Relaxed structures from a DFT study of these cases:
- a 2-atom Mo cluster on monolayer MoSe2
- a single Mo adatom on monolayer MoSe2
- a 3-atom Mo cluster on monolayer MoSe2
- a 4-atom Mo cluster on monolayer MoSe2
- a 5-atom Mo cluster on monolayer MoSe2
- a 6-atom Mo cluster on monolayer MoSe2

They can include metastable forms and reference structures, such as a clean host or a free molecule. Learned potentials proposed many of the starting structures, and made any amorphous part.

A slab (Mo19Se32, net moment 2 μB), relaxed in r2SCAN+rVV10:
51
Lattice="13.2152 0 0 6.6076 11.4447 0 0 0 21.8" pbc="T T F"
Se 4.961 0.949 1.997
Se 1.654 0.955 1.996
Se 8.251 0.956 1.987
Se 11.566 0.953 1.985
Se 3.302 3.822 1.997
Se 6.606 3.814 1.992
Se 9.906 3.813 1.988
Se 13.216 3.819 1.989
Se 4.953 6.668 1.987
Se 8.255 6.673 1.988
Se 11.555 6.671 1.984
Se 14.863 6.693 2.032
Se 6.608 9.54 1.985
Se 9.915 9.536 1.989
Se 13.228 9.525 2.032
Se 16.497 9.525 2.028
Mo 9.901 0.024 3.644
Mo 4.955 2.861 3.648
Mo 11.563 2.863 3.641
Mo 9.907 5.72 3.648
Mo 13.185 5.722 3.649
Mo 4.971 8.563 3.645
Mo 8.261 8.582 3.641
Mo 11.548 8.558 3.649
Mo -0.002 -0.001 3.65
Mo 6.621 0.015 3.663
Mo 8.258 2.859 3.65
Mo 14.866 2.865 3.652
Mo 3.324 5.726 3.662
Mo 6.605 5.722 3.65
Mo 14.866 8.583 3.696
Mo 9.914 11.442 3.652
Se 1.651 0.953 5.306
Se 4.951 0.965 5.309
Se 8.267 0.961 5.323
Se 11.565 0.967 5.303
Se 3.311 3.805 5.309
Se 6.608 3.815 5.306
Se 9.909 3.814 5.302
Se 13.204 3.808 5.305
Se 4.966 6.678 5.323
Se 8.258 6.675 5.302
Se 11.547 6.667 5.322
Se 6.62 9.533 5.303
Se 9.9 9.531 5.305
Se 14.868 6.604 5.364
Se 13.153 9.574 5.364
Se 16.634 9.604 5.39
Mo 14.934 8.622 6.921
Mo 16.772 9.686 8.124
Mo 15.252 8.809 9.237

A slab (Mo19Se32), relaxed in r2SCAN+rVV10:
51
Lattice="13.2152 0 0 6.6076 11.4447 0 0 0 21.8" pbc="T T F"
Se 11.594 0.872 1.827
Se 9.854 3.883 1.826
Se 8.252 0.951 1.891
Se 6.584 3.818 1.918
Se 4.967 6.682 1.913
Se 8.281 6.703 1.928
Se 6.642 9.541 1.928
Se 13.215 9.538 1.95
Se 16.511 9.518 1.915
Se 1.681 1.02 2.007
Se 4.953 0.956 1.951
Se 3.258 3.808 2.004
Se 13.218 3.815 1.951
Se 14.839 6.646 2.001
Se 11.64 6.667 2.009
Se 9.944 9.555 1.966
Mo 11.48 2.815 3.404
Mo 9.918 0.013 3.535
Mo 8.274 2.861 3.536
Mo 0.022 0.001 3.578
Mo 3.331 0.009 3.635
Mo 6.623 0.011 3.596
Mo 4.976 2.844 3.609
Mo 3.342 5.748 3.6
Mo 6.624 5.736 3.575
Mo 9.925 5.739 3.578
Mo 4.975 8.591 3.574
Mo 8.279 8.594 3.602
Mo 11.587 8.602 3.633
Mo 14.863 8.615 3.604
Mo 14.782 2.917 3.698
Mo 13.231 5.62 3.694
Se 8.293 0.973 5.217
Se 11.592 0.974 5.196
Se 6.656 3.817 5.223
Se 9.942 3.83 5.197
Se 5.007 6.706 5.244
Se 8.271 6.68 5.241
Se 6.616 9.543 5.241
Se 16.545 9.581 5.222
Se 1.628 0.967 5.303
Se 4.989 0.957 5.278
Se 3.394 3.88 5.285
Se 11.57 6.639 5.303
Se 14.979 6.737 5.294
Se 9.918 9.538 5.287
Se 13.235 9.567 5.277
Mo 12.518 3.417 5.709
Mo 14.694 3.393 6.835
Mo 13.614 5.291 6.823
Se 12.584 3.446 8.293

A slab (Mo19Se32, net moment 2 μB), relaxed in PBEsol:
51
Lattice="13.0708 0 0 6.5354 11.3196 0 0 0 21.5617" pbc="T T F"
Se 1.64 0.938 1.949
Se 11.423 0.938 1.946
Se 3.277 3.761 1.946
Se 6.525 3.779 1.93
Se 9.812 3.769 1.918
Se 13.072 3.765 1.947
Se 4.898 6.607 1.928
Se 8.164 6.608 1.922
Se 11.445 6.6 1.924
Se 14.705 6.606 1.94
Se 6.529 9.437 1.934
Se 9.798 9.443 1.929
Se 4.937 0.92 2.011
Se 8.135 0.932 2.011
Se 16.328 9.436 1.961
Se 13.076 9.456 1.997
Mo 9.804 0.002 3.63
Mo 1.639 2.825 3.611
Mo 4.919 2.85 3.622
Mo 11.43 2.827 3.607
Mo 8.168 2.887 3.594
Mo 3.272 5.657 3.598
Mo 6.532 5.665 3.593
Mo 9.804 5.659 3.579
Mo 13.07 5.659 3.604
Mo 4.91 8.478 3.598
Mo 8.169 8.492 3.593
Mo 11.404 8.476 3.595
Mo 14.711 8.47 3.625
Mo 9.792 11.298 3.621
Mo 19.601 11.317 3.606
Mo 13.074 11.3 3.699
Se 8.172 6.605 5.248
Se 1.619 0.939 5.275
Se 11.45 0.944 5.287
Se 4.826 0.987 5.343
Se 3.266 3.785 5.272
Se 6.543 3.802 5.282
Se 9.813 3.81 5.267
Se 13.068 3.77 5.266
Se 4.908 6.598 5.265
Se 11.419 6.582 5.258
Se 14.716 6.573 5.279
Se 6.543 9.423 5.263
Se 9.79 9.415 5.282
Se 16.347 9.432 5.288
Se 8.295 1.102 5.403
Se 13.032 9.273 5.368
Mo 13.163 11.251 6.758
Mo 14.915 9.61 7.453
Mo 8.737 0.287 7.874

A slab (Mo19Se32, net moment 2 μB), relaxed in rev-vdW-DF2:
51
Lattice="13.2148 0 0 6.6074 11.4444 0 0 0 21.7994" pbc="T T F"
Se 9.919 3.811 1.948
Se 1.658 0.948 1.98
Se 4.99 0.931 2.042
Se 8.23 0.943 2.045
Se 11.547 0.946 1.98
Se 3.314 3.802 1.978
Se 6.595 3.821 1.96
Se 13.218 3.806 1.977
Se 4.951 6.68 1.959
Se 8.253 6.68 1.952
Se 11.57 6.672 1.95
Se 14.868 6.678 1.971
Se 6.599 9.541 1.964
Se 9.903 9.547 1.956
Se 16.507 9.543 1.997
Se 13.22 9.556 2.025
Mo 8.257 2.92 3.632
Mo 11.557 2.859 3.646
Mo 3.308 5.719 3.639
Mo 6.603 5.727 3.633
Mo 9.913 5.723 3.617
Mo 13.214 5.721 3.642
Mo 4.964 8.572 3.638
Mo 8.257 8.585 3.632
Mo 11.525 8.567 3.63
Mo 19.818 11.44 3.646
Mo 9.914 0.004 3.681
Mo 1.657 2.856 3.651
Mo 4.974 2.881 3.663
Mo 14.873 8.563 3.667
Mo 9.9 11.421 3.661
Mo 13.22 11.423 3.737
Se 1.638 0.948 5.324
Se 11.584 0.957 5.338
Se 3.303 3.825 5.323
Se 6.615 3.845 5.331
Se 13.213 3.812 5.315
Se 9.922 3.853 5.313
Se 14.876 6.643 5.326
Se 4.961 6.672 5.316
Se 8.261 6.677 5.295
Se 11.546 6.656 5.305
Se 6.614 9.527 5.314
Se 9.896 9.517 5.328
Se 16.522 9.533 5.347
Se 4.883 0.99 5.395
Se 13.174 9.388 5.397
Se 8.393 1.117 5.464
Mo 13.323 11.371 6.842
Mo 15.078 9.765 7.584
Mo 8.802 0.324 8.022

A slab (Mo19Se32, net moment 2 μB), relaxed in PBEsol:
51
Lattice="13.0708 0 0 6.5354 11.3196 0 0 0 21.5617" pbc="T T F"
Se 1.635 0.944 1.948
Se 4.907 0.937 1.949
Se 8.162 0.944 1.939
Se 11.439 0.941 1.938
Se 3.265 3.782 1.949
Se 6.536 3.773 1.943
Se 9.797 3.772 1.94
Se 13.072 3.781 1.943
Se 4.899 6.597 1.939
Se 8.165 6.599 1.94
Se 11.428 6.598 1.935
Se 6.535 9.435 1.938
Se 9.81 9.43 1.943
Se 14.7 6.628 1.991
Se 13.09 9.416 1.991
Se 16.311 9.417 1.987
Mo 6.551 0.015 3.622
Mo 9.793 0.024 3.606
Mo 4.903 2.831 3.604
Mo 8.168 2.828 3.609
Mo 11.435 2.831 3.599
Mo 14.703 2.833 3.61
Mo 3.288 5.666 3.622
Mo 6.533 5.66 3.609
Mo 9.799 5.658 3.607
Mo 13.038 5.665 3.61
Mo 4.918 8.469 3.607
Mo 8.169 8.488 3.599
Mo 11.425 8.459 3.61
Mo 9.805 11.317 3.61
Mo 19.603 11.318 3.609
Mo 14.703 8.489 3.673
Se 1.633 0.943 5.271
Se 4.895 0.957 5.271
Se 8.177 0.95 5.291
Se 11.44 0.957 5.27
Se 3.276 3.761 5.272
Se 6.536 3.774 5.27
Se 9.802 3.772 5.268
Se 13.059 3.767 5.269
Se 14.712 6.514 5.339
Se 4.911 6.606 5.291
Se 8.168 6.602 5.268
Se 11.42 6.594 5.293
Se 6.549 9.429 5.27
Se 9.792 9.426 5.269
Se 12.997 9.484 5.339
Se 16.455 9.5 5.347
Mo 14.759 8.522 6.849
Mo 16.531 9.547 8.12
Mo 15.016 8.672 9.192

A slab (Mo19Se32, net moment 2 μB), relaxed in rev-vdW-DF2:
51
Lattice="13.2148 0 0 6.6074 11.4444 0 0 0 21.7994" pbc="T T F"
Se 4.962 0.948 1.98
Se 1.653 0.954 1.979
Se 8.253 0.955 1.97
Se 11.564 0.952 1.969
Se 3.301 3.823 1.98
Se 6.607 3.815 1.973
Se 9.906 3.813 1.971
Se 13.215 3.822 1.974
Se 4.954 6.67 1.97
Se 8.256 6.673 1.971
Se 11.553 6.67 1.964
Se 14.863 6.698 2.02
Se 6.606 9.539 1.969
Se 9.917 9.534 1.974
Se 13.232 9.522 2.02
Se 16.493 9.522 2.019
Mo 9.901 0.026 3.648
Mo 4.957 2.862 3.645
Mo 8.258 2.86 3.649
Mo 11.561 2.862 3.64
Mo 6.605 5.722 3.649
Mo 9.908 5.72 3.648
Mo 13.18 5.728 3.648
Mo 4.973 8.562 3.648
Mo 8.259 8.582 3.64
Mo 11.55 8.551 3.648
Mo 19.82 11.443 3.649
Mo 6.623 0.017 3.662
Mo 14.866 2.865 3.65
Mo 3.326 5.727 3.662
Mo 14.863 8.581 3.71
Mo 9.914 11.442 3.65
Se 1.651 0.953 5.321
Se 4.95 0.967 5.322
Se 8.266 0.964 5.34
Se 11.567 0.968 5.32
Se 3.312 3.803 5.322
Se 6.609 3.815 5.32
Se 9.909 3.814 5.317
Se 13.203 3.81 5.317
Se 4.968 6.676 5.34
Se 8.258 6.675 5.317
Se 11.546 6.666 5.343
Se 6.622 9.534 5.32
Se 9.901 9.53 5.318
Se 14.874 6.587 5.386
Se 13.142 9.588 5.386
Se 16.628 9.6 5.395
Mo 14.912 8.61 6.925
Mo 16.666 9.624 8.242
Mo 15.121 8.732 9.284

A slab (Mo20Se32), relaxed in r2SCAN+rVV10:
52
Lattice="13.2152 0 0 6.6076 11.4447 0 0 0 21.8" pbc="T T F"
Se 13.252 9.558 1.948
Se 1.635 0.95 1.998
Se 4.961 0.964 2.003
Se 8.253 0.963 2.011
Se 11.556 0.96 2.004
Se 3.299 3.805 2.001
Se 6.607 3.828 2.013
Se 9.899 3.826 2.017
Se 13.217 3.798 1.996
Se 11.557 6.625 1.964
Se 4.956 6.662 1.992
Se 8.252 6.696 2.036
Se 14.871 6.666 1.979
Se 6.602 9.533 2.007
Se 9.906 9.53 2.005
Se 16.527 9.542 1.985
Mo 13.218 5.714 3.639
Mo 16.513 5.719 3.649
Mo 11.637 8.546 3.571
Mo 4.941 8.56 3.642
Mo 14.872 8.58 3.63
Mo 3.303 0.016 3.651
Mo 9.906 -0.001 3.659
Mo 4.953 2.876 3.663
Mo 8.251 2.867 3.674
Mo 11.558 2.87 3.662
Mo 14.862 2.857 3.657
Mo 6.589 5.731 3.67
Mo 9.917 5.732 3.678
Mo 8.236 8.604 3.672
Mo 13.211 11.429 3.657
Mo 19.809 11.439 3.662
Se 1.649 0.927 5.339
Se 8.253 0.945 5.318
Se 4.954 0.97 5.333
Se 11.548 0.966 5.315
Se 3.292 3.822 5.32
Se 6.602 3.825 5.331
Se 9.911 3.818 5.326
Se 13.214 3.822 5.317
Se 4.933 6.672 5.322
Se 11.586 6.687 5.3
Se 14.864 6.676 5.296
Se 10.088 9.538 5.291
Se 13.22 9.509 5.303
Se 16.506 9.525 5.299
Se 8.259 6.695 5.369
Se 6.526 9.573 5.36
Mo 8.448 9.057 7.039
Mo 10.838 9.704 7.698
Mo 8.485 11.219 7.772
Mo 4.1 0.42 7.855

A slab (Mo20Se32, net moment 2 μB), relaxed in r2SCAN+rVV10:
52
Lattice="13.2152 0 0 6.6076 11.4447 0 0 0 21.8" pbc="T T F"
Se 8.265 0.95 1.993
Se 1.661 0.95 2.027
Se 4.948 0.958 2.011
Se 11.581 0.952 1.999
Se 3.312 3.81 2.029
Se 6.576 3.83 1.983
Se 9.935 3.825 1.97
Se 13.233 3.806 2.013
Se 4.953 6.685 2.014
Se 8.249 6.68 1.996
Se 11.567 6.655 1.97
Se 14.881 6.663 1.998
Se 6.597 9.538 2.013
Se 13.222 9.538 1.995
Se 16.532 9.528 1.981
Se 9.883 9.557 1.984
Mo 8.255 2.915 3.603
Mo 9.914 5.721 3.639
Mo 11.517 8.561 3.605
Mo 14.904 8.573 3.64
Mo 16.542 11.411 3.639
Mo 6.582 0.017 3.66
Mo 1.661 2.856 3.683
Mo 4.971 2.853 3.68
Mo 11.561 2.862 3.657
Mo 3.309 5.725 3.675
Mo 6.603 5.721 3.657
Mo 13.215 5.725 3.656
Mo 8.255 8.585 3.656
Mo 18.159 8.591 3.668
Mo 6.608 11.44 3.673
Mo 9.923 11.435 3.681
Se 8.28 1.005 5.228
Se 13.184 9.496 5.229
Se 1.652 0.945 5.336
Se 11.552 0.953 5.316
Se 3.312 3.818 5.336
Se 6.628 3.818 5.324
Se 9.902 3.82 5.3
Se 13.211 3.819 5.318
Se 4.964 6.681 5.329
Se 8.264 6.673 5.305
Se 11.556 6.682 5.301
Se 14.862 6.683 5.32
Se 6.607 9.529 5.326
Se 9.917 9.515 5.321
Se 4.976 0.943 5.402
Se 16.471 9.564 5.396
Mo 8.251 1.142 7.707
Mo 13.069 9.444 7.71
Mo 6.163 0.256 7.821
Mo 15.146 10.335 7.822

A slab (Mo20Se32), relaxed in r2SCAN+rVV10:
52
Lattice="13.2152 0 0 6.6076 11.4447 0 0 0 21.8" pbc="T T F"
Se 4.948 0.918 1.94
Se 8.27 0.944 1.946
Se 6.633 3.84 1.938
Se 11.58 0.946 1.981
Se 3.294 3.82 2.045
Se 9.931 3.825 1.961
Se 13.232 3.802 2.012
Se 8.241 6.687 2.001
Se 11.576 6.67 1.988
Se 14.89 6.669 2.013
Se 6.59 9.546 2.024
Se 13.216 9.516 1.958
Se 16.535 9.528 1.982
Se 9.894 9.551 2.003
Se 1.642 1.004 2.06
Se 4.91 6.661 2.058
Mo 9.911 0.001 3.626
Mo 5.045 2.809 3.591
Mo 11.542 2.835 3.635
Mo 8.27 2.858 3.599
Mo 9.903 5.718 3.638
Mo 13.239 5.71 3.632
Mo 11.565 8.594 3.638
Mo 14.875 8.617 3.634
Mo 13.223 11.433 3.602
Mo 3.324 0.014 3.661
Mo 13.187 0.013 3.68
Mo 14.846 2.907 3.708
Mo 6.606 5.697 3.659
Mo 16.472 5.714 3.706
Mo 8.249 8.59 3.667
Mo 18.146 8.6 3.682
Se 5.009 0.924 5.288
Se 8.259 0.955 5.261
Se 11.526 0.953 5.317
Se 3.527 3.683 5.346
Se 6.658 3.783 5.286
Se 9.886 3.802 5.279
Se 8.262 6.669 5.307
Se 11.556 6.683 5.285
Se 6.601 9.542 5.329
Se 9.921 9.537 5.307
Se 13.212 9.564 5.286
Se 16.499 9.571 5.316
Se 1.655 0.943 5.385
Se 4.968 6.677 5.383
Se 14.758 6.797 5.443
Se 13.058 3.85 5.452
Mo 14.979 3.187 6.89
Mo 16.292 5.463 6.892
Mo 13.833 5.398 7.594
Mo 15.099 4.61 9.053

A slab (Mo20Se32), relaxed in r2SCAN+rVV10:
52
Lattice="13.2152 0 0 6.6076 11.4447 0 0 0 21.8" pbc="T T F"
Se 1.655 0.953 2.011
Se 4.962 0.959 2.005
Se 8.266 0.95 2.001
Se 11.568 0.951 2.012
Se 3.287 3.825 1.983
Se 6.617 3.821 1.982
Se 9.919 3.81 2.009
Se 13.218 3.813 2.012
Se 4.953 6.679 1.99
Se 8.259 6.665 1.983
Se 11.569 6.671 2
Se 14.863 6.68 2.001
Se 6.592 9.549 1.985
Se 9.912 9.529 2.005
Se 13.222 9.532 1.984
Se 16.514 9.539 2.001
Mo 4.949 2.905 3.63
Mo 3.304 5.724 3.649
Mo 6.609 5.722 3.646
Mo 8.221 8.567 3.631
Mo 18.169 8.584 3.65
Mo 13.23 11.421 3.65
Mo 3.301 0.002 3.662
Mo 1.663 2.867 3.664
Mo 8.254 2.861 3.657
Mo 11.57 2.857 3.671
Mo 9.909 5.726 3.657
Mo 13.217 5.724 3.665
Mo 11.591 8.578 3.653
Mo 14.863 8.586 3.653
Mo 6.61 11.435 3.666
Mo 16.52 11.442 3.665
Se 11.563 0.949 5.328
Se 4.974 0.992 5.278
Se 8.258 0.95 5.319
Se 3.311 3.828 5.322
Se 6.604 3.824 5.309
Se 9.909 3.816 5.315
Se 13.22 3.818 5.328
Se 4.956 6.676 5.306
Se 8.25 6.675 5.309
Se 11.565 6.677 5.322
Se 14.874 6.677 5.318
Se 6.6 9.524 5.322
Se 9.889 9.501 5.278
Se 16.521 9.53 5.318
Se 1.664 0.95 5.359
Se 13.197 9.544 5.371
Mo 2.493 0.448 7.833
Mo 4.745 0.708 7.81
Mo 10.042 9.822 7.81
Mo 12.29 10.086 7.842

A slab (Mo20Se32), relaxed in r2SCAN+rVV10:
52
Lattice="13.2152 0 0 6.6076 11.4447 0 0 0 21.8" pbc="T T F"
Se 6.568 9.558 1.943
Se 4.973 0.947 2.002
Se 1.648 0.966 2.003
Se 8.269 0.959 2.001
Se 11.57 0.965 2.011
Se 3.306 3.803 2.001
Se 6.607 3.796 1.993
Se 9.927 3.826 2.017
Se 13.217 3.827 2.016
Se 8.267 6.623 1.961
Se 4.951 6.664 1.977
Se 11.573 6.7 2.041
Se 14.867 6.66 1.99
Se 9.917 9.527 2.004
Se 13.221 9.533 2.009
Se 16.511 9.542 1.983
Mo 3.308 5.718 3.649
Mo 6.605 5.712 3.637
Mo 8.179 8.545 3.567
Mo 14.882 8.557 3.64
Mo 18.165 8.581 3.626
Mo 3.296 0.013 3.651
Mo 9.917 0 3.658
Mo 4.96 2.861 3.656
Mo 8.264 2.867 3.661
Mo 11.572 2.868 3.677
Mo 14.87 2.875 3.667
Mo 9.906 5.734 3.679
Mo 13.236 5.734 3.672
Mo 11.588 8.609 3.676
Mo 6.612 11.431 3.656
Mo 13.237 11.438 3.664
Se 4.959 0.926 5.334
Se 11.571 0.945 5.319
Se 1.655 0.966 5.34
Se 8.279 0.967 5.318
Se 3.316 3.823 5.322
Se 6.608 3.82 5.314
Se 9.91 3.82 5.327
Se 13.221 3.827 5.334
Se 4.959 6.676 5.293
Se 8.233 6.689 5.296
Se 14.891 6.672 5.325
Se 6.599 9.509 5.3
Se 9.723 9.537 5.287
Se 16.533 9.525 5.297
Se 11.563 6.696 5.376
Se 13.308 9.576 5.367
Mo 11.376 9.033 6.999
Mo 9.029 9.691 7.701
Mo 11.355 11.224 7.726
Mo 2.55 0.416 7.858

A slab (Mo20Se32), relaxed in r2SCAN+rVV10:
52
Lattice="13.2152 0 0 6.6076 11.4447 0 0 0 21.8" pbc="T T F"
Se 4.927 0.978 1.941
Se 9.897 9.529 1.95
Se 13.222 9.5 1.941
Se 11.547 0.941 2.01
Se 1.635 0.961 1.962
Se 8.272 0.961 2.044
Se 3.325 3.825 2
Se 9.892 3.807 2.009
Se 13.204 3.808 1.987
Se 4.971 6.685 2.023
Se 8.244 6.67 1.981
Se 11.561 6.658 1.962
Se 14.886 6.689 2
Se 6.595 9.527 1.981
Se 6.652 3.798 2.055
Se 16.526 9.584 2.055
Mo 11.539 2.847 3.63
Mo 1.661 2.858 3.637
Mo 13.217 5.731 3.636
Mo 9.899 5.752 3.634
Mo 8.258 8.583 3.633
Mo 11.556 8.576 3.605
Mo 6.627 11.42 3.634
Mo 9.901 11.442 3.605
Mo 13.128 11.394 3.589
Mo 9.934 0.043 3.703
Mo 4.959 2.836 3.661
Mo 8.307 2.859 3.702
Mo 3.312 5.727 3.666
Mo 6.633 5.737 3.678
Mo 4.981 8.598 3.678
Mo 14.846 8.599 3.661
Se 8.039 0.827 5.348
Se 1.672 0.944 5.281
Se 4.91 0.922 5.289
Se 3.3 3.807 5.307
Se 13.221 3.818 5.283
Se 4.964 6.681 5.326
Se 8.278 6.704 5.319
Se 11.565 6.699 5.281
Se 14.858 6.677 5.307
Se 6.641 9.539 5.319
Se 9.913 9.538 5.267
Se 13.165 9.513 5.289
Se 11.719 0.988 5.449
Se 6.598 3.82 5.385
Se 10.019 3.932 5.448
Se 16.518 9.526 5.385
Mo 9.797 0.318 6.896
Mo 8.478 2.603 6.896
Mo 10.947 2.508 7.608
Mo 9.644 1.75 9.053

A slab (Mo20Se32), relaxed in r2SCAN+rVV10:
52
Lattice="13.2152 0 0 6.6076 11.4447 0 0 0 21.8" pbc="T T F"
Se 1.665 0.919 1.951
Se 8.25 0.943 1.988
Se 11.556 0.95 1.968
Se 4.962 0.956 2.03
Se 3.326 3.828 2.048
Se 6.609 3.816 2.01
Se 9.908 3.827 1.968
Se 13.191 3.843 1.951
Se 4.957 6.677 2.01
Se 8.261 6.677 1.99
Se 11.576 6.688 2.004
Se 14.873 6.68 2.03
Se 6.616 9.528 1.968
Se 9.928 9.542 2.004
Se 13.224 9.542 2.026
Se 16.505 9.534 1.989
Mo 9.909 -0.001 3.643
Mo 8.287 2.845 3.637
Mo 14.797 2.821 3.59
Mo 11.558 2.869 3.619
Mo 9.918 5.723 3.645
Mo 8.263 8.589 3.645
Mo 18.171 8.616 3.637
Mo 6.611 11.436 3.618
Mo 3.297 0.003 3.664
Mo 6.619 0.011 3.683
Mo 4.988 2.84 3.676
Mo 6.609 5.723 3.65
Mo 13.214 5.715 3.663
Mo 16.517 5.761 3.676
Mo 11.568 8.586 3.672
Mo 14.882 8.588 3.683
Se 1.62 0.941 5.292
Se 8.285 0.962 5.319
Se 11.572 0.958 5.275
Se 6.68 3.827 5.331
Se 9.93 3.811 5.294
Se 13.189 3.794 5.292
Se 5.003 6.732 5.331
Se 8.276 6.685 5.3
Se 11.559 6.67 5.318
Se 9.904 9.537 5.318
Se 13.222 9.541 5.333
Se 6.614 9.556 5.294
Se 16.539 9.555 5.32
Se 4.967 0.917 5.407
Se 3.107 3.702 5.367
Se 14.841 6.704 5.407
Mo 4.879 3.083 6.883
Mo 3.458 5.545 6.882
Mo 5.473 5.067 8.211
Mo 3.63 4.003 8.762

A slab (Mo20Se32), relaxed in r2SCAN+rVV10:
52
Lattice="13.2152 0 0 6.6076 11.4447 0 0 0 21.8" pbc="T T F"
Se 14.856 6.674 1.846
Se 13.144 9.566 1.841
Se 16.597 9.58 1.82
Se 1.662 0.962 1.925
Se 4.967 0.959 1.937
Se 8.253 0.962 1.927
Se 11.579 0.983 1.922
Se 3.302 3.807 1.936
Se 6.617 3.823 1.946
Se 9.904 3.822 1.938
Se 4.993 6.679 1.908
Se 9.908 9.541 1.937
Se 6.65 9.556 1.916
Se 13.221 3.852 1.964
Se 8.273 6.671 1.956
Se 11.575 6.66 1.96
Mo 14.871 8.637 3.377
Mo 16.503 5.778 3.518
Mo 4.977 8.596 3.537
Mo 16.526 11.443 3.549
Mo 0.013 0.014 3.583
Mo 3.311 0.009 3.593
Mo 4.984 2.854 3.597
Mo 8.262 2.863 3.604
Mo 11.538 2.88 3.59
Mo 14.862 2.855 3.592
Mo 6.617 5.724 3.611
Mo 9.914 5.7 3.614
Mo 13.279 5.782 3.612
Mo 8.27 8.586 3.599
Mo 11.575 8.585 3.579
Mo 13.223 11.415 3.579
Se 4.98 0.936 5.25
Se 8.271 0.927 5.228
Se 11.551 0.947 5.229
Se 3.294 3.868 5.181
Se 4.873 6.714 5.228
Se 13.286 9.424 5.218
Se 6.603 9.546 5.228
Se 9.927 9.544 5.243
Se 16.504 9.48 5.178
Se 1.658 0.953 5.252
Se 6.615 3.814 5.265
Se 9.909 3.807 5.277
Se 13.216 3.835 5.265
Se 8.262 6.681 5.268
Se 11.588 6.69 5.285
Mo 14.985 7.112 5.55
Mo 13.577 5.834 6.845
Mo 15.708 4.877 7.398
Mo 16.493 6.887 7.401
Se 14.558 6.427 9.128

A slab (Mo20Se32), relaxed in PBEsol:
52
Lattice="13.0708 0 0 6.5354 11.3196 0 0 0 21.5617" pbc="T T F"
Se 3.246 3.783 1.936
Se 6.545 3.779 1.935
Se 4.898 6.606 1.942
Se 8.168 6.592 1.935
Se 6.517 9.445 1.937
Se 13.075 9.432 1.944
Se 1.64 0.941 1.97
Se 4.91 0.949 1.955
Se 8.177 0.94 1.953
Se 11.443 0.94 1.966
Se 9.811 3.768 1.963
Se 13.077 3.769 1.965
Se 11.443 6.597 1.952
Se 14.699 6.613 1.957
Se 9.802 9.423 1.954
Se 16.327 9.433 1.958
Mo 1.647 2.836 3.627
Mo 8.164 2.829 3.617
Mo 11.446 2.825 3.63
Mo 4.892 2.872 3.587
Mo 6.535 5.66 3.604
Mo 9.801 5.665 3.616
Mo 13.073 5.659 3.624
Mo 16.338 5.663 3.609
Mo 4.9 8.489 3.609
Mo 8.128 8.476 3.588
Mo 11.457 8.485 3.612
Mo 14.696 8.495 3.621
Mo 6.537 11.305 3.627
Mo 9.813 11.313 3.618
Mo 13.084 11.305 3.614
Mo 16.34 11.317 3.625
Se 4.924 0.984 5.248
Se 9.781 9.392 5.246
Se 1.653 0.932 5.324
Se 8.17 0.943 5.288
Se 11.438 0.938 5.294
Se 3.278 3.787 5.291
Se 6.528 3.781 5.272
Se 9.801 3.775 5.28
Se 13.075 3.776 5.294
Se 4.902 6.603 5.272
Se 8.159 6.604 5.273
Se 11.438 6.603 5.286
Se 14.711 6.603 5.284
Se 6.529 9.419 5.291
Se 13.045 9.447 5.339
Se 16.342 9.427 5.285
Mo 2.44 0.461 7.738
Mo 4.684 0.716 7.743
Mo 9.909 9.718 7.743
Mo 12.148 9.976 7.741

A slab (Mo20Se32), relaxed in rev-vdW-DF2:
52
Lattice="13.2148 0 0 6.6074 11.4444 0 0 0 21.7994" pbc="T T F"
Se 1.657 0.95 1.999
Se 4.963 0.959 1.988
Se 8.267 0.95 1.985
Se 11.568 0.951 1.997
Se 3.285 3.826 1.967
Se 6.617 3.821 1.965
Se 9.92 3.809 1.994
Se 13.22 3.811 1.996
Se 4.952 6.678 1.973
Se 8.259 6.665 1.965
Se 11.57 6.67 1.984
Se 14.861 6.683 1.987
Se 6.589 9.549 1.967
Se 9.91 9.528 1.988
Se 13.219 9.535 1.971
Se 16.51 9.538 1.987
Mo 4.948 2.907 3.628
Mo 6.609 5.722 3.644
Mo 16.518 5.726 3.649
Mo 8.216 8.567 3.628
Mo 18.168 8.582 3.649
Mo 1.665 2.866 3.665
Mo 8.254 2.861 3.656
Mo 11.572 2.856 3.671
Mo 9.909 5.727 3.656
Mo 13.218 5.722 3.665
Mo 11.588 8.579 3.653
Mo 14.858 8.588 3.656
Mo 6.61 11.431 3.667
Mo 9.915 11.442 3.66
Mo 13.23 11.425 3.654
Mo 16.52 11.441 3.666
Se 11.564 0.948 5.344
Se 4.978 0.995 5.293
Se 8.26 0.953 5.337
Se 3.312 3.831 5.338
Se 6.603 3.824 5.323
Se 9.908 3.817 5.33
Se 13.221 3.817 5.344
Se 4.956 6.675 5.321
Se 8.249 6.675 5.323
Se 11.564 6.675 5.336
Se 14.873 6.678 5.334
Se 6.599 9.522 5.339
Se 9.888 9.496 5.292
Se 16.52 9.529 5.334
Se 1.67 0.944 5.377
Se 13.192 9.55 5.389
Mo 2.486 0.456 7.844
Mo 4.742 0.715 7.826
Mo 10.029 9.825 7.825
Mo 12.28 10.087 7.852
